Relaxed surfaces of ZrTe (P-6m2)

Miller indices refer to the conventional cell with roughly a = 3.8 Å, c = 3.9 Å. A slab's termination, or an adsorbate's site, needn't be the most stable one. Unless it was free, the lattice is the bulk crystal's, which may come from another functional.

A (11-20) slab (8 Te and 8 Zr atoms), relaxed in r2SCAN:
16
Lattice="3.8687 0 0 0 6.5919 0 0 0 28.3205" pbc="T T F"
Te 1.934 4.227 7.147
Zr 0 6.169 8.062
Te 1.934 1.221 9.385
Zr 0 3.438 9.369
Zr 0 0.075 11.297
Te 1.934 4.469 11.314
Te 1.934 1.19 13.203
Zr 0 3.388 13.208
Zr 0 0.092 15.113
Te 1.934 4.486 15.118
Te 1.934 1.173 17.007
Zr 0 3.371 17.024
Te 1.934 4.517 18.935
Zr 0 0.142 18.951
Zr 0 2.873 20.259
Te 1.934 0.931 21.173

A (10-10) slab (5 Te and 5 Zr atoms), relaxed in r2SCAN with the first 4 atoms held:
10
Lattice="3.8059 0 0 0 3.8687 0 0 0 29.2825" pbc="T T F"
Te 0 1.934 11.895
Zr 0 0 14.092
Te 1.903 1.934 15.191
Zr 1.903 0 17.388
Zr 0 0 7.692
Te 1.903 1.934 8.571
Zr 1.903 0 10.773
Te 0 1.934 18.483
Zr 0 0 20.648
Te 1.903 1.934 21.887
